Relaxed structures: InAs/In0.8125Ga0.1875As0.0625P0.9375 on InP(001)

Each layer is strained to the substrate's lattice, and an alloy is one quasirandom cell.

A superlattice of the two layers (As26Ga4In44P22), relaxed in r2SCAN:
96
Lattice="8.3226 0 0 0 8.3226 0 0 0 36.1308" pbc="T T T"
In 0.021 4.233 0.826
In 4.141 4.184 0.789
In 0.023 8.258 0.831
In 4.141 8.3 0.794
As 2.091 4.168 2.402
As 6.232 4.193 2.358
As 2.092 8.314 2.406
As 6.233 8.289 2.362
In 6.243 2.08 3.905
In 2.08 2.08 3.961
In 2.093 6.24 3.979
In 6.229 6.24 3.971
As 4.177 2.08 5.513
As 8.307 2.079 5.513
As 8.32 6.241 5.53
As 4.164 6.241 5.555
In 4.165 0.011 7.107
In 8.318 0.003 7.097
In 4.165 4.149 7.106
In 8.319 4.156 7.096
As 2.077 0.001 8.673
As 6.244 0 8.679
As 2.077 4.157 8.671
As 6.245 4.159 8.677
In 2.077 2.08 10.248
In 6.243 2.081 10.249
In 2.079 6.239 10.249
In 6.242 6.24 10.25
As 4.161 2.081 11.816
As 8.322 2.082 11.82
As 4.162 6.238 11.824
As 8.32 6.237 11.829
In 4.165 0.003 13.391
In 8.317 0.004 13.393
In 4.164 4.155 13.398
In 8.318 4.154 13.404
As 2.08 0.004 14.955
As 6.24 0.018 14.973
As 6.238 4.14 14.984
As 2.082 4.152 14.968
In 2.085 2.072 16.543
In 2.079 6.246 16.521
In 6.242 6.246 16.52
In 6.235 2.074 16.591
As 0.023 2.072 18.136
As 8.321 6.245 18.085
As 4.161 6.257 18.082
As 4.136 2.062 18.155
In 0.021 4.182 19.672
In 4.139 4.194 19.662
In 0.019 8.296 19.69
In 4.138 8.284 19.721
P 6.237 4.157 21.093
P 6.255 8.32 21.146
P 2.085 4.271 21.173
P 2.061 8.203 21.224
In 2.099 2.096 22.538
In 6.228 2.1 22.585
Ga 2.065 6.212 22.578
In 6.262 6.215 22.574
P 4.06 6.238 23.894
P 4.141 2.079 24.026
P 0.102 6.142 23.981
As 0.028 2.186 24.114
In 4.125 4.204 25.419
In 0.039 8.244 25.448
In 4.116 8.277 25.42
Ga 0.046 4.254 25.456
P 6.342 4.19 26.74
P 6.234 8.313 26.83
P 1.989 4.275 26.862
P 2.083 8.217 26.951
In 6.269 2.111 28.25
In 2.058 2.106 28.257
Ga 2.061 6.226 28.259
In 6.257 6.226 28.258
P 0.104 6.24 29.629
P 4.054 6.216 29.577
P 4.153 2.103 29.697
P 0.012 2.087 29.752
In 4.117 4.208 31.134
In 4.118 8.274 31.086
In 0.044 4.206 31.162
In 0.044 8.282 31.152
P 6.231 4.194 32.545
P 6.222 8.291 32.524
P 2.093 4.271 32.682
P 2.102 8.213 32.661
In 2.123 2.076 34.012
In 6.199 2.076 33.954
Ga 2.091 6.247 34.041
In 6.236 6.248 34.036
P 0.104 6.249 35.395
P 4.06 6.245 35.41
P 4.176 2.079 35.49
As 8.307 2.081 35.487
